Relaxed structures from a DFT study of these cases:
- HfCl4 adsorbed on a full inhibitor layer of butanethiol (bound by BuSH + OH* → C4H9S* + H2O; 4.1 per nm²) on amorphous MoO3 with 4.1 OH per nm² (a model of molybdenum's native oxide)
- the reaction [C4H9S]* + HfCl4 → Cl* + [C4H9S]HfCl3 at a full inhibitor layer of butanethiol (bound by BuSH + OH* → C4H9S* + H2O; 4.1 per nm²) on amorphous MoO3 with 4.1 OH per nm² (a model of molybdenum's native oxide)
- HfCl4 adsorbed on a full inhibitor layer of butanethiol (bound by BuSH + OH* → C4H9S* + H2O; 4.1 per nm²), less one molecule per cell, on amorphous MoO3 with 4.1 OH per nm² (a model of molybdenum's native oxide)
- the reaction O-H* + HfCl4 → O-HfCl3* + HCl at a full inhibitor layer of butanethiol (bound by BuSH + OH* → C4H9S* + H2O; 4.1 per nm²), less one molecule per cell, on amorphous MoO3 with 4.1 OH per nm² (a model of molybdenum's native oxide)
- the reaction [C4H9S]* + HfCl4 → Cl* + [C4H9S]HfCl3 at a full inhibitor layer of butanethiol (bound by BuSH + OH* → C4H9S* + H2O; 4.1 per nm²), less one molecule per cell, on amorphous MoO3 with 4.1 OH per nm² (a model of molybdenum's native oxide)

They can include metastable forms and reference structures, such as a clean host or a free molecule. Learned potentials proposed many of the starting structures, and made any amorphous part.

A slab (C20H46Mo24O70S5), relaxed in r2SCAN+rVV10 with the first 43 atoms held:
165
Lattice="13 0 0 -6.5 11.2583 0 0 0 30" pbc="T T F"
O -2.151 4.494 6
O -0.95 9.185 7.229
O 8.567 1.091 7.396
Mo -2.117 4.834 7.626
O -1.539 6.527 7.747
O 6.435 5.624 7.984
O 9.152 5.327 8.115
O -0.499 4.087 8.322
O 10.257 3.019 8.43
O 5.813 8.746 8.506
O 2.169 2.164 8.592
O 3.189 4.625 8.637
Mo -1.074 8.255 8.609
O 0.763 7.199 8.722
Mo 8.963 1.84 8.828
O 2.924 8.847 8.979
O 7.749 3.328 9.081
Mo 7.602 5.463 9.164
O -2.623 8.65 9.317
O 4.824 2.537 9.488
Mo 2.947 3.269 9.6
O 0.022 9.267 9.84
O 9.829 0.616 9.915
O -0.38 1.605 9.937
O 7.693 7.056 9.885
Mo 1.635 8.255 9.87
Mo -0.291 3.282 9.985
O -5.095 9.765 10.029
O 7.378 1.193 10.089
Mo 6.277 8.704 10.109
O -2.503 11.09 10.23
Mo 6.331 2.698 10.397
O 1.331 3.843 10.587
O 6.424 4.612 10.554
O -1.199 6.78 10.633
O 5.244 7.024 10.683
O 5.21 9.742 10.908
Mo -3.538 9.984 10.949
O 9.081 5.018 10.977
O -1.529 3.874 11.064
O 2.178 7.141 11.236
O 3.85 4.557 11.278
O 2.118 9.838 11.312
O 3.017 2.06 11.455
Mo 9.012 0.252 11.627
O 9.077 2.451 11.729
Mo 4.896 5.767 11.89
O -2.701 8.596 11.948
O 5.991 2.453 12.06
Mo 9.664 4.053 12.294
Mo -1.509 7.234 12.258
O -4.104 10.89 12.349
O 7.336 8.279 12.357
O 10.307 0.193 12.681
O 0.153 7.732 12.757
O 7.525 0.497 12.889
O 0.775 1.942 12.942
O -2.143 5.746 12.949
Mo 2.699 1.664 13.121
O 6.117 5.097 13.069
O 3.929 6.674 13.088
Mo 1.961 7.115 13.23
O 4.549 0.827 13.504
O 11.098 3.107 13.529
O 8.589 4.407 13.621
O 3.172 3.066 13.921
Mo 6.236 1.19 13.96
O 1.51 5.678 13.995
Mo 7.201 8.396 14.081
Mo -0.529 2.218 14.212
O -1.876 8.079 14.356
O 2.219 8.319 14.39
O 5.766 9.378 14.461
O 6.591 2.85 14.622
O 7.024 6.752 14.787
O 2.139 0.649 14.863
Mo 6.703 4.79 14.895
O -4.395 9.073 14.891
O 11.959 0.685 14.964
O 6.361 0.248 15.379
O 0.179 3.147 15.424
O 3.199 10.723 15.565
O 5.247 4.882 15.702
H -1.648 10.846 15.874
Mo -2.321 8.303 16.012
Mo 4.772 10.341 15.976
O -2.446 10.33 16.134
O 7.897 4.777 16.267
O -3.194 6.658 16.319
H 2.272 6.25 16.365
Mo -4.438 11.033 16.436
S 4.463 8.106 16.583
O 6.864 10.551 16.635
H 7.523 2.372 16.75
S 9.881 2.718 16.814
H 2.173 8.705 16.835
O -0.894 8.096 16.877
H 8.434 0.888 16.992
Mo 9.625 4.991 17.23
S -1.06 5.083 17.192
C 8.321 1.919 17.338
C 2.3 6.614 17.394
C 2.831 8.04 17.396
O 2.311 0.971 17.595
H 7.836 7.107 17.587
H 1.255 6.669 17.724
H -0.646 2.85 17.826
H 6.836 8.514 17.861
H 2.808 4.619 18
S -3.855 9.072 17.972
H 0.736 3.909 18.105
H 4.146 5.725 18.06
S 4.294 11.107 18.121
C 7.717 7.987 18.221
C -0.341 3.811 18.259
C 3.076 5.642 18.278
H 2.961 8.459 18.403
H 5.946 1.364 18.507
H 7.043 0.028 18.785
C 7.993 1.958 18.818
O 9.169 5.039 18.844
C 6.803 1.047 19.111
H 7.768 2.982 19.131
H 6.486 10.96 19.072
H 6.566 5.754 19.224
H 5.593 9.438 19.169
C 5.518 10.52 19.317
H 8.862 1.631 19.399
H 5.485 7.083 19.583
C -0.707 3.89 19.729
C 7.578 7.592 19.683
C 2.821 5.854 19.765
H -1.763 3.633 19.86
C 6.427 6.613 19.89
H 1.757 5.746 19.995
H 8.509 7.136 20.029
H 0.097 1.937 20.138
H -0.589 4.917 20.092
H 3.122 6.852 20.094
H 7.423 8.488 20.294
H 1.219 3.241 20.434
H 3.37 5.132 20.373
H 3.034 10.17 20.484
C 6.423 1.045 20.585
C 0.17 2.949 20.551
C 5.062 10.84 20.734
H 5.568 0.392 20.771
H 11.33 0.649 20.815
H 6.159 2.049 20.924
H 4.118 8.954 21.136
H 7.254 0.694 21.203
C 3.861 10.019 21.187
C 6.334 6.141 21.333
H 5.907 10.659 21.408
H 5.509 5.442 21.475
H 7.257 5.64 21.633
C -0.207 2.946 22.025
H 6.178 6.983 22.013
H -1.251 2.654 22.165
H -0.085 3.941 22.46
H 0.413 2.253 22.597
C 3.41 10.381 22.594
H 9.622 0.175 22.651
H 2.552 9.784 22.905
H 4.211 10.219 23.319

A slab (C20Cl3H45HfMo24O70S5), relaxed in r2SCAN+rVV10 with the first 43 atoms held:
168
Lattice="13 0 0 -6.5 11.2583 0 0 0 30" pbc="T T F"
O -2.151 4.494 6
O -0.95 9.185 7.229
O 8.567 1.091 7.396
Mo -2.117 4.834 7.626
O -1.539 6.527 7.747
O 6.435 5.624 7.984
O 9.152 5.327 8.115
O -0.499 4.087 8.322
O 10.257 3.019 8.43
O 5.813 8.746 8.506
O 2.169 2.164 8.592
O 3.189 4.625 8.637
Mo -1.074 8.255 8.609
O 0.763 7.199 8.722
Mo 8.963 1.84 8.828
O 2.924 8.847 8.979
O 7.749 3.328 9.081
Mo 7.602 5.463 9.164
O -2.623 8.65 9.317
O 4.824 2.537 9.488
Mo 2.947 3.269 9.6
O 0.022 9.267 9.84
O 9.829 0.616 9.915
O -0.38 1.605 9.937
O 7.693 7.056 9.885
Mo 1.635 8.255 9.87
Mo -0.291 3.282 9.985
O -5.095 9.765 10.029
O 7.378 1.193 10.089
Mo 6.277 8.704 10.109
O -2.503 11.09 10.23
Mo 6.331 2.698 10.397
O 1.331 3.843 10.587
O 6.424 4.612 10.554
O -1.199 6.78 10.633
O 5.244 7.024 10.683
O 5.21 9.742 10.908
Mo -3.538 9.984 10.949
O 9.081 5.018 10.977
O -1.529 3.874 11.064
O 2.178 7.141 11.236
O 3.85 4.557 11.278
O 2.118 9.838 11.312
O 3.058 2.069 11.453
Mo 9.007 0.254 11.629
O 9.076 2.453 11.734
Mo 4.895 5.769 11.888
O -2.729 8.576 11.932
O 5.98 2.452 12.056
Mo 9.665 4.056 12.296
Mo -1.513 7.226 12.262
O 7.256 8.275 12.38
O -4.089 10.883 12.372
O 10.3 0.204 12.688
O 0.149 7.741 12.747
O 7.508 0.494 12.86
O 0.802 1.874 12.922
O -2.118 5.721 12.939
O 6.133 5.097 13.045
Mo 2.744 1.649 13.102
O 3.932 6.672 13.091
Mo 1.96 7.134 13.224
O 11.124 3.08 13.518
O 4.525 0.822 13.582
O 8.598 4.417 13.627
O 3.117 3.058 13.941
Mo 6.254 1.155 14
O 1.507 5.711 14.009
Mo 7.077 8.405 14.096
Mo -0.486 2.218 14.192
O -1.899 8.045 14.323
O 2.233 8.362 14.356
O 5.649 9.401 14.45
O 6.616 2.83 14.643
O 6.888 6.78 14.796
Mo 6.647 4.756 14.88
O -4.507 9.102 14.922
O 2.069 0.687 14.964
O 12.004 0.726 15.047
O 0.252 3.202 15.339
O 6.492 0.214 15.367
O 3.113 10.829 15.511
O 5.17 4.824 15.648
Mo 4.662 10.416 15.944
Mo -2.313 8.315 15.983
O -2.578 10.197 16.073
O 7.805 4.836 16.253
O -3.235 6.653 16.269
Mo -4.38 10.839 16.325
H 3.169 5.913 16.369
O 6.941 10.417 16.61
S 9.689 2.71 16.707
H 1.509 5.55 16.716
S 4.324 8.235 16.682
H 1.956 8.444 16.652
O -0.891 8.078 16.846
H 8.084 1.046 17.134
S -1.101 5.013 17.139
Mo 9.591 4.999 17.16
C 2.482 5.702 17.192
H 7.372 2.648 17.283
H 2.878 3.564 17.255
C 2.667 8.24 17.457
C 8.223 2.032 17.581
H 7.74 7.072 17.587
H -0.968 2.741 17.747
O 2.486 0.639 17.788
H 0.571 3.591 17.947
C 2.953 4.443 17.901
H 6.804 8.51 17.917
C 2.418 6.905 18.135
S -3.863 8.873 18.142
S 4.362 11.216 18.107
C -0.498 3.644 18.157
H 3.999 4.54 18.207
H 2.642 9.084 18.155
C 7.613 7.892 18.298
H 1.429 6.967 18.607
H 2.376 4.249 18.81
O 9.163 5.016 18.781
H 6.424 5.551 18.924
H 3.141 6.776 18.948
H 5.128 9.164 18.96
C 8.345 1.961 19.109
H 5.289 6.859 19.119
H 6.329 10.433 19.234
C 5.265 10.2 19.302
Cl -1.042 10.472 19.331
H 8.469 0.915 19.401
H 6.223 2.092 19.405
H 9.245 2.482 19.447
Hf -3.249 11.208 19.474
H 7.074 3.612 19.611
C -0.772 3.759 19.644
C 6.144 6.369 19.597
C 7.304 7.357 19.683
C 7.13 2.54 19.818
H -1.851 3.78 19.825
H -0.472 1.653 19.917
H -0.373 4.705 20.027
H 8.183 6.862 20.104
H 2.632 10.208 20.212
H 0.947 2.622 20.253
Cl 3.652 2.054 20.423
C -0.138 2.587 20.386
H 7.05 8.18 20.356
H 3.39 8.703 20.699
C 4.721 10.39 20.71
H 4.93 5.087 20.86
C 3.343 9.776 20.925
H 11.199 0.196 20.967
C 5.735 5.819 20.954
Cl -4.633 10.445 21.211
C 7.184 2.294 21.318
H 6.577 5.325 21.445
H 5.439 9.929 21.398
H 7.172 1.222 21.533
H 5.391 6.619 21.614
H 6.331 2.744 21.828
H 8.097 2.713 21.751
C -0.474 2.572 21.87
H 11.447 2.502 22.029
C 2.833 9.989 22.342
H -0.001 1.726 22.373
H -0.128 3.486 22.357
H 1.844 9.55 22.48
H 2.761 11.055 22.571
H 3.507 9.538 23.074

A slab (C20H46Mo24O70S5), relaxed in r2SCAN+rVV10 with the first 43 atoms held:
165
Lattice="13 0 0 -6.5 11.2583 0 0 0 30" pbc="T T F"
O -2.151 4.494 6
O -0.95 9.185 7.229
O 8.567 1.091 7.396
Mo -2.117 4.834 7.626
O -1.539 6.527 7.747
O 6.435 5.624 7.984
O 9.152 5.327 8.115
O -0.499 4.087 8.322
O 10.257 3.019 8.43
O 5.813 8.746 8.506
O 2.169 2.164 8.592
O 3.189 4.625 8.637
Mo -1.074 8.255 8.609
O 0.763 7.199 8.722
Mo 8.963 1.84 8.828
O 2.924 8.847 8.979
O 7.749 3.328 9.081
Mo 7.602 5.463 9.164
O -2.623 8.65 9.317
O 4.824 2.537 9.488
Mo 2.947 3.269 9.6
O 0.022 9.267 9.84
O 9.829 0.616 9.915
O -0.38 1.605 9.937
O 7.693 7.056 9.885
Mo 1.635 8.255 9.87
Mo -0.291 3.282 9.985
O -5.095 9.765 10.029
O 7.378 1.193 10.089
Mo 6.277 8.704 10.109
O -2.503 11.09 10.23
Mo 6.331 2.698 10.397
O 1.331 3.843 10.587
O 6.424 4.612 10.554
O -1.199 6.78 10.633
O 5.244 7.024 10.683
O 5.21 9.742 10.908
Mo -3.538 9.984 10.949
O 9.081 5.018 10.977
O -1.529 3.874 11.064
O 2.178 7.141 11.236
O 3.85 4.557 11.278
O 2.118 9.838 11.312
O 3.037 2.056 11.47
Mo 9.015 0.249 11.624
O 9.077 2.458 11.738
Mo 4.895 5.767 11.887
O -2.699 8.6 11.952
O 5.964 2.437 12.054
Mo 9.668 4.057 12.294
Mo -1.505 7.24 12.256
O 7.3 8.296 12.347
O -4.086 10.896 12.355
O 10.303 0.194 12.688
O 7.517 0.498 12.843
O 0.154 7.732 12.77
O 0.809 1.996 12.971
O 6.132 5.097 13.042
O -2.142 5.761 12.956
Mo 2.729 1.674 13.14
O 3.929 6.664 13.095
Mo 1.953 7.067 13.235
O 11.108 3.127 13.529
O 4.546 0.771 13.638
O 8.595 4.424 13.622
O 3.236 3.072 13.926
O 1.485 5.593 13.91
Mo 6.281 1.184 13.982
Mo 7.132 8.412 14.07
Mo -0.516 2.257 14.229
O -1.89 8.116 14.377
O 5.693 9.397 14.448
O 2.194 8.203 14.466
O 6.643 2.852 14.609
O 6.95 6.77 14.767
O 2.091 0.687 14.87
Mo 6.713 4.793 14.866
O -4.465 9.066 14.889
O 11.938 0.726 14.961
H -2.247 10.797 15.133
O 6.549 0.255 15.36
O 0.143 3.191 15.466
O 3.146 10.722 15.57
O 5.247 4.834 15.658
Mo -2.331 8.349 16.03
O -2.527 10.4 15.982
Mo 4.731 10.377 15.961
O 7.892 4.833 16.241
H 3.187 5.879 16.286
O -3.179 6.706 16.397
Mo -4.494 11.067 16.444
O 6.826 10.538 16.619
S 4.484 8.183 16.716
H 7.433 2.439 16.815
H 1.536 5.611 16.765
S 9.794 2.77 16.857
O -0.901 8.204 16.897
H 2.12 8.412 16.907
H 8.343 0.949 17.033
H 2.802 3.49 16.956
C 2.56 5.64 17.149
Mo 9.565 5.039 17.288
C 8.235 1.976 17.391
S -1.115 5.094 17.451
O 2.215 1.003 17.614
H 7.833 7.239 17.628
C 2.902 8.132 17.62
C 2.982 4.281 17.686
H 0.516 3.477 17.877
H 4.05 4.281 17.921
H 6.87 8.668 17.928
S -3.809 9.182 18.009
S 10.794 0.015 18.071
H -1.105 2.846 18.205
C 2.694 6.742 18.199
C 7.741 8.116 18.271
C -0.426 3.689 18.381
H 2.954 8.911 18.391
H 5.861 1.461 18.579
H 2.45 4.02 18.606
H 6.924 0.098 18.848
H 1.793 6.78 18.824
H 0.04 0.061 18.898
C 7.926 2.005 18.875
O 8.965 5.085 18.853
H 3.528 6.51 18.87
C 6.715 1.123 19.176
H 7.731 3.03 19.203
H 6.418 5.995 19.201
H 5.707 9.804 19.272
C 5.604 10.894 19.262
H 8.794 1.648 19.44
H 5.472 7.39 19.669
C 7.597 7.714 19.729
C -0.217 3.919 19.868
C 6.375 6.821 19.92
H 0.472 4.757 20.023
H 8.495 7.187 20.063
H 0.305 3.028 20.244
H 10.762 3.389 20.386
H -1.93 5.106 20.392
H 7.508 8.611 20.353
C 11.73 0.165 20.64
H 11.552 1.245 20.579
H 3.167 10.819 20.579
C 6.352 1.136 20.654
C -1.493 4.143 20.668
H 5.486 0.503 20.855
H 6.113 2.148 20.988
H 12.602 0.034 21.292
H 7.183 0.773 21.265
C 6.271 6.268 21.333
C 4.02 10.74 21.262
H 4.228 9.668 21.369
H 5.381 5.648 21.455
H 7.143 5.654 21.57
H 6.222 7.074 22.07
C -1.245 4.094 22.169
H 9.911 1.144 22.508
H -0.851 3.12 22.47
H -0.516 4.85 22.47
C 10.15 0.082 22.61
H -2.162 4.273 22.733
H 2.782 10.844 23.047
H 4.476 11.256 23.32

A slab (C20H46Mo24O70S5), relaxed in r2SCAN+rVV10 with the first 43 atoms held:
165
Lattice="13 0 0 -6.5 11.2583 0 0 0 30" pbc="T T F"
O -2.151 4.494 6
O -0.95 9.185 7.229
O 8.567 1.091 7.396
Mo -2.117 4.834 7.626
O -1.539 6.527 7.747
O 6.435 5.624 7.984
O 9.152 5.327 8.115
O -0.499 4.087 8.322
O 10.257 3.019 8.43
O 5.813 8.746 8.506
O 2.169 2.164 8.592
O 3.189 4.625 8.637
Mo -1.074 8.255 8.609
O 0.763 7.199 8.722
Mo 8.963 1.84 8.828
O 2.924 8.847 8.979
O 7.749 3.328 9.081
Mo 7.602 5.463 9.164
O -2.623 8.65 9.317
O 4.824 2.537 9.488
Mo 2.947 3.269 9.6
O 0.022 9.267 9.84
O 9.829 0.616 9.915
O -0.38 1.605 9.937
O 7.693 7.056 9.885
Mo 1.635 8.255 9.87
Mo -0.291 3.282 9.985
O -5.095 9.765 10.029
O 7.378 1.193 10.089
Mo 6.277 8.704 10.109
O -2.503 11.09 10.23
Mo 6.331 2.698 10.397
O 1.331 3.843 10.587
O 6.424 4.612 10.554
O -1.199 6.78 10.633
O 5.244 7.024 10.683
O 5.21 9.742 10.908
Mo -3.538 9.984 10.949
O 9.081 5.018 10.977
O -1.529 3.874 11.064
O 2.178 7.141 11.236
O 3.85 4.557 11.278
O 2.118 9.838 11.312
O 3.036 2.057 11.469
Mo 9.016 0.251 11.625
O 9.083 2.457 11.743
Mo 4.895 5.767 11.887
O -2.702 8.598 11.947
O 5.967 2.439 12.055
Mo 9.661 4.062 12.302
Mo -1.504 7.24 12.255
O 7.308 8.283 12.343
O -4.091 10.897 12.353
O 10.305 0.194 12.687
O 7.521 0.507 12.848
O 0.156 7.733 12.76
O 0.814 2.024 12.988
O -2.14 5.759 12.956
Mo 2.727 1.667 13.138
O 6.113 5.082 13.056
O 3.938 6.682 13.088
Mo 1.979 7.151 13.233
O 11.112 3.136 13.546
O 4.552 0.754 13.622
O 8.588 4.427 13.625
O 3.257 3.052 13.932
Mo 6.275 1.19 13.978
O 1.537 5.748 14.066
Mo 7.138 8.406 14.065
Mo -0.511 2.271 14.249
O 2.25 8.406 14.332
O -1.879 8.111 14.353
O 5.728 9.43 14.435
O 6.599 2.867 14.625
O 2.089 0.654 14.848
O 6.912 6.773 14.77
Mo 6.655 4.799 14.894
O -4.45 9.034 14.892
O 11.967 0.728 14.969
H -2.235 10.767 15.108
O 6.548 0.262 15.356
O 0.134 3.19 15.505
O 3.182 10.767 15.559
O 5.195 4.867 15.695
Mo -2.337 8.316 16.005
O -2.513 10.375 15.959
Mo 4.755 10.386 15.967
O 7.844 4.846 16.264
O -3.204 6.684 16.34
Mo -4.474 11.053 16.43
S 4.477 8.167 16.62
O 6.841 10.542 16.647
H 2.459 6.106 16.718
H 2.138 8.591 16.686
H 7.41 2.407 16.773
S 9.767 2.742 16.781
O -0.916 8.147 16.885
H 8.324 0.923 17.011
Mo 9.571 5.005 17.246
C 8.216 1.955 17.352
S -1.12 5.067 17.425
C 2.825 8.11 17.385
O 2.275 1.011 17.568
C 2.442 6.665 17.658
H 7.872 7.229 17.691
H 1.397 6.669 17.994
S -3.77 9.184 17.998
H -1.005 2.815 18.103
H 1.343 3.629 18.125
H 6.907 8.642 18.063
S 4.271 11.18 18.107
C 7.81 8.103 18.343
H 2.87 8.728 18.291
H 4.379 6.109 18.4
H 5.829 1.524 18.528
C -0.735 3.748 18.617
H 3.146 4.918 18.695
C 3.332 5.993 18.699
H 6.847 0.129 18.805
C 7.907 2.006 18.835
O 9.067 5.027 18.844
C 0.726 3.76 19.018
H 6.477 10.907 18.996
C 6.668 1.16 19.131
H 7.735 3.037 19.155
H 5.434 9.514 19.312
C 5.481 10.61 19.326
H 8.762 1.63 19.407
H 6.704 5.9 19.419
H -1.403 3.851 19.478
H 0.978 4.73 19.453
H 0.779 1.691 19.583
H 3.142 2.478 19.578
C 7.803 7.703 19.81
H 5.709 7.24 19.948
C 1.035 2.657 20.027
C 3.123 6.547 20.103
C 6.666 6.739 20.121
H 8.759 7.238 20.066
H 3.358 7.613 20.157
C 2.499 2.645 20.444
H 2.082 6.434 20.418
H 7.715 8.602 20.432
H 11.521 0.989 20.642
C 6.292 1.184 20.606
H 3.048 10.633 20.595
C 5.132 11.16 20.704
H 5.401 0.583 20.795
H 3.751 6.038 20.836
H 6.086 2.203 20.942
H 0.396 2.783 20.909
H 2.785 3.594 20.905
H 7.103 0.788 21.224
H 2.699 1.85 21.165
C 3.877 10.543 21.308
H 5.987 10.978 21.365
C 6.733 6.216 21.549
H 4.043 9.469 21.451
H 7.674 5.688 21.719
H 5.918 5.52 21.76
H 6.672 7.032 22.273
H 9.769 0.993 22.493
C 3.489 11.189 22.629
H 2.604 10.719 23.06
H 4.298 11.11 23.359

A slab (C16ClH37Mo24O70S4), relaxed in r2SCAN+rVV10 with the first 43 atoms held:
152
Lattice="13 0 0 -6.5 11.2583 0 0 0 30" pbc="T T F"
O -2.151 4.494 6
O -0.95 9.185 7.229
O 8.567 1.091 7.396
Mo -2.117 4.834 7.626
O -1.539 6.527 7.747
O 6.435 5.624 7.984
O 9.152 5.327 8.115
O -0.499 4.087 8.322
O 10.257 3.019 8.43
O 5.813 8.746 8.506
O 2.169 2.164 8.592
O 3.189 4.625 8.637
Mo -1.074 8.255 8.609
O 0.763 7.199 8.722
Mo 8.963 1.84 8.828
O 2.924 8.847 8.979
O 7.749 3.328 9.081
Mo 7.602 5.463 9.164
O -2.623 8.65 9.317
O 4.824 2.537 9.488
Mo 2.947 3.269 9.6
O 0.022 9.267 9.84
O 9.829 0.616 9.915
O -0.38 1.605 9.937
O 7.693 7.056 9.885
Mo 1.635 8.255 9.87
Mo -0.291 3.282 9.985
O -5.095 9.765 10.029
O 7.378 1.193 10.089
Mo 6.277 8.704 10.109
O -2.503 11.09 10.23
Mo 6.331 2.698 10.397
O 1.331 3.843 10.587
O 6.424 4.612 10.554
O -1.199 6.78 10.633
O 5.244 7.024 10.683
O 5.21 9.742 10.908
Mo -3.538 9.984 10.949
O 9.081 5.018 10.977
O -1.529 3.874 11.064
O 2.178 7.141 11.236
O 3.85 4.557 11.278
O 2.118 9.838 11.312
O 3.032 2.057 11.464
Mo 9.015 0.249 11.624
O 9.079 2.455 11.732
Mo 4.894 5.768 11.886
O -2.682 8.614 11.971
O 5.957 2.431 12.051
Mo 9.663 4.055 12.296
Mo -1.499 7.238 12.254
O 7.317 8.303 12.349
O -4.09 10.898 12.356
O 10.297 0.192 12.693
O 7.512 0.496 12.838
O 0.16 7.721 12.771
O 0.816 2.004 13.011
O 6.138 5.098 13.027
O -2.152 5.767 12.955
Mo 2.728 1.683 13.135
O 3.931 6.663 13.098
Mo 1.956 7.049 13.243
O 11.105 3.135 13.534
O 4.533 0.751 13.626
O 8.589 4.413 13.623
O 3.261 3.078 13.906
O 1.487 5.563 13.891
Mo 6.268 1.173 13.973
Mo 7.153 8.407 14.073
Mo -0.531 2.265 14.258
O -1.845 8.091 14.409
O 2.189 8.158 14.5
O 5.723 9.397 14.45
O 6.613 2.845 14.597
O 6.965 6.762 14.747
O 2.112 0.729 14.917
Mo 6.689 4.782 14.858
O -4.435 9.052 14.905
O 11.91 0.73 14.962
H -2.273 10.757 15.073
O 6.542 0.249 15.35
O 0.103 3.19 15.513
O 5.215 4.848 15.632
O 3.165 10.656 15.629
O -2.516 10.384 15.944
Mo -2.39 8.335 16.017
Mo 4.767 10.363 15.998
O 7.845 4.81 16.246
H 3.171 5.864 16.305
O -3.257 6.705 16.368
Mo -4.456 11.057 16.443
O 6.852 10.589 16.586
H 7.436 2.446 16.774
S 4.662 8.171 16.784
H 2.613 3.485 16.902
H 1.555 5.725 16.942
H 8.354 0.959 16.989
S 9.773 2.815 17.005
O -1.014 8.179 16.963
H 2.304 8.37 17.099
C 2.612 5.633 17.216
Mo 9.458 5.097 17.347
C 8.203 1.967 17.384
C 2.943 4.213 17.645
S -1.216 5.146 17.555
O 2.271 0.945 17.654
H 4.023 4.094 17.771
C 3.125 8.07 17.757
H 0.495 3.633 18.005
Cl -3.913 9.128 17.966
S 4.372 11.238 18.117
H -1.092 2.87 18.159
C 2.955 6.659 18.293
H 5.689 1.663 18.37
H 6.575 0.16 18.493
C -0.492 3.742 18.453
H 2.48 3.956 18.603
H 3.216 8.824 18.55
C 7.775 1.917 18.838
H 3.873 6.362 18.813
H 0.118 0.142 18.909
O 8.787 5.228 18.874
C 6.459 1.147 18.954
H 5.982 9.762 19.047
H 2.164 6.682 19.053
H 7.657 2.93 19.236
C 5.749 10.819 19.222
H 8.551 1.425 19.434
C -0.409 3.853 19.965
H 0.163 4.745 20.244
H 0.189 2.994 20.302
H 10.639 3.02 20.295
H 5.047 0.456 20.445
C 5.995 0.994 20.395
H -2.302 4.76 20.434
H 3.342 10.409 20.599
C -1.753 3.848 20.68
C 5.379 11.095 20.672
H 11.626 0.896 20.791
H 5.854 1.968 20.869
H 6.727 0.439 20.987
H 4.498 9.176 21.069
C 4.24 10.233 21.202
H 6.279 10.922 21.274
C -1.603 3.727 22.19
H -1.076 2.809 22.463
H -1.031 4.565 22.595
H 10.426 3.716 22.687
C 3.934 10.518 22.665
H 10.153 0.306 22.808
H 3.113 9.899 23.03
H 4.806 10.321 23.294
